Relaxed structures from a DFT study of these cases:
- tetrakis(dimethylamido)zirconium adsorbed on a full inhibitor layer of acetic acid (bound by AcOH → C2H3O2* + ½ H2; 6.7 per nm²) on bare Cu(111)
- the reaction Zr(NMe2)4 → C8H23N4Zr* + H* (by C-H scission; Zr(NMe2)4 = tetrakis(dimethylamido)zirconium) at a full inhibitor layer of acetic acid (bound by AcOH → C2H3O2* + ½ H2; 6.7 per nm²) on bare Cu(111)
- the reaction Zr(NMe2)4 → Zr(NMe2)3* + NMe2* (Zr(NMe2)4 = tetrakis(dimethylamido)zirconium) at a full inhibitor layer of acetic acid (bound by AcOH → C2H3O2* + ½ H2; 6.7 per nm²) on bare Cu(111)
- tetrakis(dimethylamido)zirconium adsorbed on a full inhibitor layer of acetic acid (bound by AcOH → C2H3O2* + ½ H2; 6.7 per nm²), less one molecule per cell, on bare Cu(111)
- the reaction Zr(NMe2)4 → Zr(NMe2)3* + NMe2* (Zr(NMe2)4 = tetrakis(dimethylamido)zirconium) at a full inhibitor layer of acetic acid (bound by AcOH → C2H3O2* + ½ H2; 6.7 per nm²), less one molecule per cell, on bare Cu(111)
- the reaction Zr(NMe2)4 → C8H23N4Zr* + H* (by C-H scission; Zr(NMe2)4 = tetrakis(dimethylamido)zirconium) at a full inhibitor layer of acetic acid (bound by AcOH → C2H3O2* + ½ H2; 6.7 per nm²), less one molecule per cell, on bare Cu(111)
- the reaction [C2H3O2]* + Zr(NMe2)4 → NMe2* + [C2H3O2]Zr(NMe2)3* (Zr(NMe2)4 = tetrakis(dimethylamido)zirconium) at a full inhibitor layer of acetic acid (bound by AcOH → C2H3O2* + ½ H2; 6.7 per nm²), less one molecule per cell, on bare Cu(111)

They can include metastable forms and reference structures, such as a clean host or a free molecule. Learned potentials proposed many of the starting structures, and made any amorphous part.

A slab (C18Cu108H27O18), relaxed in r2SCAN+rVV10 with the first 54 atoms held:
171
Lattice="13.0813 0 0 -6.5407 11.3288 0 0 0 25" pbc="T T F"
Cu 2.907 0 6
Cu 7.267 0 6
Cu 11.628 0 6
Cu 0.727 1.259 6
Cu 5.087 1.259 6
Cu 9.448 1.259 6
Cu -1.454 2.518 6
Cu 2.907 2.518 6
Cu 7.267 2.518 6
Cu 0.727 3.776 6
Cu 5.087 3.776 6
Cu 9.448 3.776 6
Cu -1.454 5.035 6
Cu 2.907 5.035 6
Cu 7.267 5.035 6
Cu -3.634 6.294 6
Cu 0.727 6.294 6
Cu 5.087 6.294 6
Cu -1.454 7.553 6
Cu 2.907 7.553 6
Cu 7.267 7.553 6
Cu -3.634 8.811 6
Cu 0.727 8.811 6
Cu 5.087 8.811 6
Cu -5.814 10.07 6
Cu -1.453 10.07 6
Cu 2.907 10.07 6
Cu 1.454 0 8.056
Cu 5.814 0 8.056
Cu 10.174 0 8.056
Cu -0.727 1.259 8.056
Cu 3.634 1.259 8.056
Cu 7.994 1.259 8.056
Cu 1.454 2.518 8.056
Cu 5.814 2.518 8.056
Cu 10.174 2.518 8.056
Cu -0.727 3.776 8.056
Cu 3.634 3.776 8.056
Cu 7.994 3.776 8.056
Cu -2.907 5.035 8.056
Cu 1.454 5.035 8.056
Cu 5.814 5.035 8.056
Cu -0.727 6.294 8.056
Cu 3.634 6.294 8.056
Cu 7.994 6.294 8.056
Cu -2.907 7.553 8.056
Cu 1.454 7.553 8.056
Cu 5.814 7.553 8.056
Cu -5.087 8.811 8.056
Cu -0.727 8.811 8.056
Cu 3.634 8.811 8.056
Cu -2.907 10.07 8.056
Cu 1.454 10.07 8.056
Cu 5.814 10.07 8.056
Cu 6.516 1.249 10.066
Cu 10.906 1.232 10.055
Cu 0.019 2.494 10.115
Cu 4.354 2.489 10.136
Cu 8.731 2.519 10.077
Cu 2.18 3.737 10.086
Cu 6.539 3.765 10.072
Cu 10.886 3.774 10.109
Cu -0.007 5.013 10.106
Cu 4.34 5.02 10.098
Cu 8.704 5.029 10.143
Cu -2.193 6.272 10.111
Cu 2.157 6.294 10.099
Cu 6.514 6.273 10.138
Cu -0.011 7.543 10.062
Cu 8.69 7.533 10.109
Cu -2.2 8.799 10.128
Cu 2.188 8.8 10.085
Cu 4.344 10.034 10.113
Cu -0.038 10.066 10.071
Cu -6.518 11.301 10.13
Cu -2.211 11.312 10.144
Cu 2.178 11.299 10.077
Cu 2.178 1.244 10.156
Cu 4.35 7.533 10.153
Cu 6.531 8.788 10.156
Cu -4.38 10.048 10.17
Cu 7.28 0.011 12.049
Cu 7.312 2.455 12.049
Cu 0.715 8.855 12.022
Cu 11.596 -0.001 12.069
Cu 9.468 1.24 12.065
Cu 11.614 2.458 12.061
Cu 0.72 3.733 12.125
Cu 5.109 3.741 12.085
Cu 2.855 5.037 12.053
Cu 0.681 6.33 12.106
Cu 9.459 6.261 12.143
Cu -1.426 7.536 12.095
Cu 5.137 1.226 12.166
Cu 0.691 1.253 12.209
Cu 2.963 2.506 12.194
Cu 9.447 3.701 12.181
Cu -1.459 4.94 12.151
Cu 7.262 4.972 12.161
Cu 4.981 6.275 12.192
Cu 7.209 7.464 12.172
Cu 2.832 7.562 12.159
Cu -3.644 8.767 12.154
Cu 5.035 8.813 12.171
Cu -1.445 10.034 12.173
Cu 7.23 10.025 12.236
Cu 2.865 10.104 12.182
Cu -3.649 11.301 12.199
O 6.159 4.152 13.775
O 1.65 4.607 13.769
O -0.372 7.083 13.818
O -3.471 7.547 13.846
O 9.066 4.271 13.971
O 2.773 0.16 14.138
O 5.651 1.015 14.059
O -1.308 5.08 14.13
O 2.466 7.688 14.088
O 4.981 9.015 14.109
O 2.227 9.924 14.066
O -1.168 10.114 14.121
O 0.871 1.361 14.166
O 3.208 3.059 14.175
O 4.853 5.919 14.172
O 7.438 7.145 14.15
O 7.025 9.915 14.213
H 9.391 1.701 14.628
C 2.442 3.969 14.558
C 5.603 5.002 14.571
C -0.854 6.159 14.569
C 8.575 7.406 14.6
C 1.832 0.757 14.727
H 11.001 2.438 14.665
C 2.288 8.798 14.653
C 5.96 9.494 14.74
C -0.993 11.238 14.668
C 9.414 3.798 15.135
C 10.026 2.415 15.166
C 2.406 4.396 15.991
C 5.917 4.836 16.02
H 2.566 5.475 16.021
C -0.849 6.413 16.043
H 6.995 4.974 16.149
C -4.294 7.552 16.068
C 2.077 8.802 16.14
C 1.895 0.789 16.229
H 10.162 2.085 16.194
O 9.251 4.429 16.176
H -1.233 7.417 16.226
C 5.801 9.603 16.232
C -0.846 11.283 16.163
H 5.697 3.809 16.317
H -3.639 8.403 16.258
H 0.999 8.775 16.321
H 6.753 0.093 16.397
H 1.411 4.188 16.391
H 0.185 6.389 16.393
H -3.814 6.632 16.413
H 5.12 10.433 16.437
H 2.65 1.524 16.515
H 5.152 0.811 16.559
H 3.161 3.882 16.58
H 5.361 5.547 16.626
H -1.445 5.668 16.565
H 7.837 7.663 16.585
H 2.532 7.925 16.596
H 5.342 8.693 16.618
H 2.472 9.716 16.579
H -1.198 10.359 16.617
H -4.321 11.148 16.604
H 0.937 1.073 16.658
H 6.75 9.797 16.723

A slab (C26Cu108H51N4O18Zr), relaxed in r2SCAN+rVV10 with the first 54 atoms held:
208
Lattice="13.0813 0 0 -6.5407 11.3288 0 0 0 30" pbc="T T F"
Cu 2.907 0 6
Cu 7.267 0 6
Cu 11.628 0 6
Cu 0.727 1.259 6
Cu 5.087 1.259 6
Cu 9.448 1.259 6
Cu -1.454 2.518 6
Cu 2.907 2.518 6
Cu 7.267 2.518 6
Cu 0.727 3.776 6
Cu 5.087 3.776 6
Cu 9.448 3.776 6
Cu -1.454 5.035 6
Cu 2.907 5.035 6
Cu 7.267 5.035 6
Cu -3.634 6.294 6
Cu 0.727 6.294 6
Cu 5.087 6.294 6
Cu -1.454 7.553 6
Cu 2.907 7.553 6
Cu 7.267 7.553 6
Cu -3.634 8.811 6
Cu 0.727 8.811 6
Cu 5.087 8.811 6
Cu -5.814 10.07 6
Cu -1.453 10.07 6
Cu 2.907 10.07 6
Cu 1.454 0 8.056
Cu 5.814 0 8.056
Cu 10.174 0 8.056
Cu -0.727 1.259 8.056
Cu 3.634 1.259 8.056
Cu 7.994 1.259 8.056
Cu 1.454 2.518 8.056
Cu 5.814 2.518 8.056
Cu 10.174 2.518 8.056
Cu -0.727 3.776 8.056
Cu 3.634 3.776 8.056
Cu 7.994 3.776 8.056
Cu -2.907 5.035 8.056
Cu 1.454 5.035 8.056
Cu 5.814 5.035 8.056
Cu -0.727 6.294 8.056
Cu 3.634 6.294 8.056
Cu 7.994 6.294 8.056
Cu -2.907 7.553 8.056
Cu 1.454 7.553 8.056
Cu 5.814 7.553 8.056
Cu -5.087 8.811 8.056
Cu -0.727 8.811 8.056
Cu 3.634 8.811 8.056
Cu -2.907 10.07 8.056
Cu 1.454 10.07 8.056
Cu 5.814 10.07 8.056
Cu 10.894 1.239 10.048
Cu -0.01 7.535 10.046
Cu 6.506 1.242 10.067
Cu 0.014 2.494 10.135
Cu 8.739 2.5 10.088
Cu 2.163 3.744 10.094
Cu 6.539 3.745 10.078
Cu 10.89 3.771 10.133
Cu -0.017 5.003 10.125
Cu 4.369 5.019 10.082
Cu 8.695 4.998 10.099
Cu -2.183 6.278 10.07
Cu 2.162 6.298 10.095
Cu 6.521 6.287 10.134
Cu 8.695 7.561 10.093
Cu -2.21 8.811 10.133
Cu 2.193 8.799 10.085
Cu 4.355 10.043 10.119
Cu -0.037 10.052 10.055
Cu -6.519 11.306 10.145
Cu -2.209 11.317 10.147
Cu 2.192 11.315 10.093
Cu 2.178 1.251 10.165
Cu 4.342 2.499 10.152
Cu 4.349 7.535 10.156
Cu 6.534 8.794 10.168
Cu -4.376 10.052 10.187
Cu 7.293 2.438 12.039
Cu 2.897 5.046 12.012
Cu 9.443 6.252 12.01
Cu 0.711 8.814 12.004
Cu 0.707 11.278 12.011
Cu 11.605 0.004 12.093
Cu 9.479 1.234 12.149
Cu 11.613 2.486 12.096
Cu 5.125 3.763 12.105
Cu 7.262 4.976 12.121
Cu 0.711 6.289 12.09
Cu -1.451 7.53 12.052
Cu 0.723 1.259 12.221
Cu 5.103 1.255 12.185
Cu 2.922 2.572 12.21
Cu 0.694 3.787 12.187
Cu 9.435 3.781 12.197
Cu -1.511 5.002 12.193
Cu 5.022 6.291 12.185
Cu 2.839 7.537 12.193
Cu 7.277 7.474 12.186
Cu -3.623 8.757 12.214
Cu 5.053 8.817 12.172
Cu -1.433 10.051 12.168
Cu 2.859 10.056 12.158
Cu -3.643 11.316 12.196
Cu 7.234 10.031 12.256
H 10.963 1.24 13.06
O 8.189 1.661 13.819
O -0.324 7.205 13.76
O 6.242 4.21 13.874
O 5.379 1.13 14.147
O 3.05 3.26 14.135
O 1.011 4.207 14.147
O 7.736 6.968 14.113
O -3.436 8.155 14.138
O 5.052 8.871 14.141
O 2.443 9.984 14.109
O -1.022 10.211 14.1
O 2.802 0.089 14.155
O 0.88 1.241 14.217
O -1.611 5.441 14.222
O 4.933 5.999 14.187
O 2.469 7.731 14.155
O 9.23 3.596 14.258
O 7.095 9.769 14.273
C 8.581 2.583 14.605
H -0.987 2.663 14.561
C 5.635 5.061 14.612
C -0.894 6.402 14.572
C 2.13 3.939 14.668
C 8.793 7.394 14.664
C 2.408 8.863 14.695
C -1.079 11.327 14.688
C 1.856 0.645 14.756
C 6.09 9.198 14.767
H 12.142 0.429 15.12
H 10.382 0.276 15.351
C -1.409 2.865 15.545
C 11.327 0.545 15.835
H -1.49 3.904 15.846
H 2.864 5.533 15.814
H 9.526 5.894 15.949
C 8.211 2.391 16.05
C 2.413 4.555 16.015
C -0.64 6.691 16.024
H 7.123 2.4 16.117
C 5.805 4.879 16.095
C 9.077 6.887 16.059
H 0.437 6.659 16.187
H -0.978 7.708 16.233
C 6.115 8.824 16.231
C 2.229 8.913 16.194
C -1 11.277 16.197
C 1.921 0.632 16.265
N 11.276 1.928 16.322
H 6.87 4.928 16.322
H 6.292 7.748 16.268
H 8.545 1.406 16.388
H 5.448 3.884 16.371
H 1.157 8.931 16.404
H 0.039 11.091 16.478
H 5.212 0.888 16.638
H 2.625 1.41 16.574
H 3.118 3.954 16.587
H 1.491 4.708 16.572
H 8.156 6.788 16.63
H -3.308 7.545 16.575
H 2.667 9.83 16.589
H -1.607 10.449 16.565
H -4.234 11 16.606
H 0.945 0.836 16.707
H 8.631 3.195 16.654
H 5.261 5.639 16.652
H -1.149 5.986 16.679
H 2.667 8.035 16.67
H 5.141 9.002 16.687
H 4.944 11.202 16.68
H 6.906 9.344 16.772
H -0.157 3.756 17.951
H 1.258 2.736 18.15
H 8.188 4.986 18.362
Zr 10.76 2.178 18.479
H -2.702 6.072 18.636
H 3.492 9.902 18.622
H 1.291 10.886 18.64
C 0.395 3.153 18.683
H 8.009 3.28 18.774
N 9.986 4.018 18.916
C 8.548 4.194 19.033
H 4.911 10.889 18.965
N 9.611 0.603 19.058
H 7.612 1.25 19.09
N -0.442 2.102 19.235
H -1.327 5.124 19.223
C 3.863 10.725 19.245
C 8.205 0.358 19.293
C -2.408 5.24 19.29
H 0.764 3.838 19.459
H 1.104 0.702 19.561
C 0.304 1.222 20.107
H 8.266 4.467 20.059
H 8.018 0.053 20.332
H -2.651 5.528 20.322
H 3.855 10.39 20.292
H 12.734 0.474 20.558
H 0.775 1.787 20.922

A slab (C26Cu108H51N4O18Zr), relaxed in r2SCAN+rVV10 with the first 54 atoms held:
208
Lattice="13.0813 0 0 -6.5407 11.3288 0 0 0 30" pbc="T T F"
Cu 2.907 0 6
Cu 7.267 0 6
Cu 11.628 0 6
Cu 0.727 1.259 6
Cu 5.087 1.259 6
Cu 9.448 1.259 6
Cu -1.454 2.518 6
Cu 2.907 2.518 6
Cu 7.267 2.518 6
Cu 0.727 3.776 6
Cu 5.087 3.776 6
Cu 9.448 3.776 6
Cu -1.454 5.035 6
Cu 2.907 5.035 6
Cu 7.267 5.035 6
Cu -3.634 6.294 6
Cu 0.727 6.294 6
Cu 5.087 6.294 6
Cu -1.454 7.553 6
Cu 2.907 7.553 6
Cu 7.267 7.553 6
Cu -3.634 8.811 6
Cu 0.727 8.811 6
Cu 5.087 8.811 6
Cu -5.814 10.07 6
Cu -1.453 10.07 6
Cu 2.907 10.07 6
Cu 1.454 0 8.056
Cu 5.814 0 8.056
Cu 10.174 0 8.056
Cu -0.727 1.259 8.056
Cu 3.634 1.259 8.056
Cu 7.994 1.259 8.056
Cu 1.454 2.518 8.056
Cu 5.814 2.518 8.056
Cu 10.174 2.518 8.056
Cu -0.727 3.776 8.056
Cu 3.634 3.776 8.056
Cu 7.994 3.776 8.056
Cu -2.907 5.035 8.056
Cu 1.454 5.035 8.056
Cu 5.814 5.035 8.056
Cu -0.727 6.294 8.056
Cu 3.634 6.294 8.056
Cu 7.994 6.294 8.056
Cu -2.907 7.553 8.056
Cu 1.454 7.553 8.056
Cu 5.814 7.553 8.056
Cu -5.087 8.811 8.056
Cu -0.727 8.811 8.056
Cu 3.634 8.811 8.056
Cu -2.907 10.07 8.056
Cu 1.454 10.07 8.056
Cu 5.814 10.07 8.056
Cu 10.897 1.249 10.044
Cu 6.5 1.244 10.066
Cu 0.018 2.498 10.14
Cu 8.74 2.506 10.086
Cu 2.164 3.744 10.1
Cu 6.537 3.75 10.076
Cu 10.889 3.773 10.135
Cu -0.016 5.006 10.133
Cu 4.362 5.015 10.082
Cu 8.696 4.999 10.105
Cu -2.176 6.281 10.074
Cu 2.154 6.29 10.095
Cu 6.519 6.283 10.125
Cu -0.005 7.548 10.072
Cu 4.354 7.535 10.124
Cu 8.699 7.556 10.088
Cu -2.21 8.806 10.134
Cu 2.178 8.805 10.068
Cu -0.03 10.047 10.069
Cu 4.36 10.054 10.092
Cu -6.515 11.309 10.145
Cu -2.208 11.316 10.143
Cu 2.187 11.326 10.086
Cu 2.179 1.252 10.165
Cu 4.341 2.496 10.158
Cu 6.54 8.797 10.153
Cu -4.375 10.049 10.185
Cu 7.284 2.456 12.026
Cu 2.887 5.053 12.033
Cu 9.448 6.254 12.013
Cu 0.71 11.299 12.015
Cu 11.607 0.011 12.086
Cu 9.486 1.238 12.149
Cu 11.62 2.491 12.097
Cu 5.121 3.763 12.101
Cu 7.256 4.984 12.128
Cu 0.713 6.29 12.116
Cu -1.439 7.527 12.074
Cu 2.859 7.525 12.124
Cu 0.709 8.831 12.068
Cu 5.048 8.82 12.125
Cu -1.441 10.044 12.15
Cu 2.89 10.098 12.107
Cu 5.098 1.248 12.203
Cu 0.727 1.259 12.227
Cu 2.927 2.578 12.218
Cu 0.705 3.792 12.204
Cu 9.433 3.782 12.214
Cu -1.508 5 12.191
Cu 5.015 6.294 12.172
Cu 7.266 7.479 12.158
Cu -3.628 8.748 12.214
Cu -3.648 11.309 12.183
Cu 7.221 10.026 12.261
H 10.969 1.243 13.061
O 2.191 8.892 13.602
O 8.163 1.651 13.759
O -0.221 7.066 13.849
O 6.207 4.207 13.887
O 7.651 6.983 14.079
O -3.501 8.138 14.14
O 4.926 8.887 14.084
O -1.029 10.151 14.067
O -3.769 11.324 14.132
O 5.363 1.066 14.172
O 0.878 1.195 14.225
O 3.024 3.167 14.176
O 0.99 4.129 14.193
O -1.661 5.396 14.207
O 4.886 5.989 14.179
O 9.209 3.556 14.291
O 6.983 9.738 14.286
C 8.536 2.546 14.594
H -1.125 2.748 14.635
C 5.557 5.029 14.617
C -0.917 6.316 14.611
C 1.831 0.55 14.748
C 2.052 3.729 14.747
C 8.704 7.395 14.651
C 5.956 9.181 14.746
C -1.087 11.252 14.689
C 2.251 8.967 14.915
H 11.966 0.527 14.996
H 1.824 6.89 15.111
H 3.492 7.337 15.398
O 2.177 10.021 15.533
C 2.459 7.639 15.584
C -1.396 2.905 15.679
H 10.371 0.228 15.755
C 11.396 0.573 15.923
H 9.35 5.867 15.927
H 7.007 2.282 15.998
C 8.098 2.298 16.004
H -1.417 3.925 16.044
C 8.941 6.876 16.046
C 5.612 4.786 16.1
C -0.785 6.584 16.087
C 2.173 3.989 16.233
H 6.024 7.686 16.218
C 5.921 8.773 16.201
C -1.017 11.141 16.192
C 1.879 0.441 16.251
H 8.432 1.307 16.319
H 5.241 3.778 16.296
H -0.826 7.661 16.262
H 6.653 4.828 16.424
H 2.557 5.003 16.372
H 0.197 6.232 16.411
N 11.4 1.937 16.462
H -1.745 10.397 16.52
H -4.558 10.717 16.517
H -0.018 10.785 16.457
H 2.769 0.963 16.61
H 5.017 5.517 16.644
H 8.005 6.802 16.598
H -3.427 7.501 16.58
H 4.949 9.013 16.634
H 5.325 0.771 16.671
H 0.988 0.866 16.71
H 8.461 3.074 16.675
H 2.865 3.292 16.7
H 1.191 3.931 16.705
H -1.556 6.073 16.658
H 2.263 7.708 16.654
H 5.326 11.241 16.653
H 6.731 9.224 16.774
H 2.322 10.646 17.852
H 9.86 5.52 18.263
H 9.045 3.967 18.422
H 3.982 10.715 18.418
H 7.292 1.149 18.544
Zr 11.057 2.044 18.671
C 2.947 10.947 18.703
H 1.619 1.359 18.85
H 0.642 2.819 18.784
C 9.737 4.654 18.924
N 9.342 1.035 19.02
N -2.073 4.006 19.203
H -0.913 5.768 19.161
N -0.398 1.1 19.436
C 7.981 1.373 19.37
C 0.813 1.9 19.36
H -5.99 10.546 19.432
H 7.894 2.434 19.612
H 2.705 10.317 19.57
C -1.14 4.922 19.824
H 9.246 4.997 19.846
C 6.385 11.134 20.034
H -0.203 4.421 20.069
H 5.457 10.569 20.124
H 7.647 0.801 20.245
H 1.173 2.193 20.356
H -1.553 5.335 20.754
H -6.266 11.237 21.039

A slab (C26Cu108H51N4O18Zr), relaxed in r2SCAN+rVV10 with the first 54 atoms held:
208
Lattice="13.0813 0 0 -6.5407 11.3288 0 0 0 30" pbc="T T F"
Cu 2.907 0 6
Cu 7.267 0 6
Cu 11.628 0 6
Cu 0.727 1.259 6
Cu 5.087 1.259 6
Cu 9.448 1.259 6
Cu -1.454 2.518 6
Cu 2.907 2.518 6
Cu 7.267 2.518 6
Cu 0.727 3.776 6
Cu 5.087 3.776 6
Cu 9.448 3.776 6
Cu -1.454 5.035 6
Cu 2.907 5.035 6
Cu 7.267 5.035 6
Cu -3.634 6.294 6
Cu 0.727 6.294 6
Cu 5.087 6.294 6
Cu -1.454 7.553 6
Cu 2.907 7.553 6
Cu 7.267 7.553 6
Cu -3.634 8.811 6
Cu 0.727 8.811 6
Cu 5.087 8.811 6
Cu -5.814 10.07 6
Cu -1.453 10.07 6
Cu 2.907 10.07 6
Cu 1.454 0 8.056
Cu 5.814 0 8.056
Cu 10.174 0 8.056
Cu -0.727 1.259 8.056
Cu 3.634 1.259 8.056
Cu 7.994 1.259 8.056
Cu 1.454 2.518 8.056
Cu 5.814 2.518 8.056
Cu 10.174 2.518 8.056
Cu -0.727 3.776 8.056
Cu 3.634 3.776 8.056
Cu 7.994 3.776 8.056
Cu -2.907 5.035 8.056
Cu 1.454 5.035 8.056
Cu 5.814 5.035 8.056
Cu -0.727 6.294 8.056
Cu 3.634 6.294 8.056
Cu 7.994 6.294 8.056
Cu -2.907 7.553 8.056
Cu 1.454 7.553 8.056
Cu 5.814 7.553 8.056
Cu -5.087 8.811 8.056
Cu -0.727 8.811 8.056
Cu 3.634 8.811 8.056
Cu -2.907 10.07 8.056
Cu 1.454 10.07 8.056
Cu 5.814 10.07 8.056
Cu 10.917 1.238 10.038
Cu 6.505 1.242 10.059
Cu 4.341 2.496 10.15
Cu 8.744 2.505 10.09
Cu 2.159 3.744 10.093
Cu 6.528 3.759 10.06
Cu -0.019 5.007 10.127
Cu 4.36 5.023 10.083
Cu 8.696 4.996 10.109
Cu -2.186 6.276 10.078
Cu 2.158 6.297 10.098
Cu 6.517 6.285 10.132
Cu -0.007 7.541 10.054
Cu 8.697 7.551 10.088
Cu -2.203 8.809 10.118
Cu 2.195 8.802 10.094
Cu -0.026 10.055 10.06
Cu 4.354 10.051 10.128
Cu -2.205 11.315 10.133
Cu 2.197 11.307 10.084
Cu 2.173 1.253 10.155
Cu 0.004 2.494 10.157
Cu 10.885 3.766 10.159
Cu 4.348 7.536 10.151
Cu 6.534 8.791 10.16
Cu -4.38 10.049 10.166
Cu -6.525 11.306 10.158
Cu 7.283 0.003 12.025
Cu 7.298 2.447 12.015
Cu 2.886 5.044 12.019
Cu 9.435 6.239 12.026
Cu 0.717 8.832 12.023
Cu 11.596 0.012 12.125
Cu 9.466 1.238 12.105
Cu 11.595 2.474 12.145
Cu 5.113 3.756 12.095
Cu 7.246 4.971 12.121
Cu 0.705 6.295 12.099
Cu -1.449 7.529 12.054
Cu -1.416 10.05 12.14
Cu 0.728 1.25 12.233
Cu 5.129 1.246 12.181
Cu 2.927 2.561 12.204
Cu 0.693 3.781 12.186
Cu -1.523 4.987 12.195
Cu 5.012 6.293 12.192
Cu 2.84 7.546 12.186
Cu 7.271 7.471 12.172
Cu -3.62 8.758 12.169
Cu 5.048 8.821 12.16
Cu 7.235 10.025 12.248
Cu 2.852 10.077 12.191
Cu -3.628 11.31 12.157
Cu 9.388 3.731 12.263
H 10.884 1.227 13.11
O 6.192 4.186 13.824
O -0.289 7.217 13.755
O -3.414 8.13 14.042
O 2.869 0.015 14.099
O 5.458 1.041 14.122
O 3.072 3.217 14.121
O 1.049 4.195 14.116
O 7.74 6.977 14.073
O 2.484 7.709 14.129
O 5.038 8.895 14.11
O 2.394 9.957 14.134
O -1.03 10.122 14.07
O 0.96 1.177 14.207
O -1.574 5.446 14.172
O 4.925 5.991 14.19
O 7.095 9.754 14.248
O 9.166 3.972 14.257
H 8.77 1.343 14.53
C 5.607 5.031 14.597
C -0.88 6.411 14.555
C 8.779 7.449 14.627
C 1.932 0.559 14.731
C 2.138 3.868 14.668
C 2.397 8.824 14.703
C 6.07 9.223 14.75
C -1.049 11.231 14.67
H 7.219 2.097 14.873
H -0.58 2.374 14.857
C 8.245 1.991 15.241
C 8.871 3.345 15.287
H 12.098 0.371 15.626
C -1.262 2.813 15.585
H -1.41 3.889 15.57
H 2.678 5.395 16.004
C -0.693 6.677 16.017
H 10.387 0.217 16.069
C 2.345 4.354 16.079
C 5.798 4.804 16.067
H 9.511 6.174 16.136
C -4.085 7.136 16.076
C 2.006 0.501 16.231
H 8.229 1.528 16.227
H 0.369 6.574 16.248
H -0.979 7.71 16.219
C 2.232 8.822 16.201
C 6.047 8.915 16.225
C -0.978 11.189 16.173
H 5.579 3.759 16.296
H 6.85 4.978 16.302
H 6.019 7.828 16.322
C 11.345 0.655 16.364
N 11.197 2.1 16.437
H 1.162 8.828 16.422
O 9.074 3.87 16.454
H -3.475 7.905 16.548
H -1.513 10.316 16.547
H -3.964 10.957 16.542
H 0.071 11.099 16.467
H 5.157 0.774 16.602
H 2.52 1.398 16.587
H 3.112 3.777 16.591
H 1.408 4.333 16.634
H -1.281 5.999 16.634
H 8.049 7.026 16.594
H 2.673 7.926 16.636
H 2.669 9.717 16.641
H 1.011 0.48 16.669
H 5.168 5.467 16.656
H 5.128 9.297 16.669
H 6.917 9.315 16.74
H 11.612 0.272 17.351
H 0.311 2.325 17.776
H 7.026 3.183 18.248
Zr 10.062 3.175 18.204
H 6.577 1.484 18.408
H 7.927 5.232 18.723
C 0.11 2.266 18.845
H 8.778 6.774 18.822
N 8.58 1.933 18.909
C 7.177 2.289 18.857
N -1.267 2.57 19.123
N 9.997 5.06 19.071
H -1.885 6.801 19.135
H 1.707 11.19 19.139
H 0.39 1.256 19.189
C 8.739 5.756 19.236
H 0.79 2.969 19.351
H -1.049 5.283 19.513
H 9.85 0.429 19.638
C 8.79 0.69 19.62
C -1.992 5.822 19.63
H 6.764 2.486 19.858
H 8.458 5.848 20.297
C 11.555 2.555 20.554
H 8.438 0.744 20.662
H -2.139 6.024 20.703
H 10.508 2.808 20.769
H 11.746 1.565 20.993
H -0.905 3.287 21.091
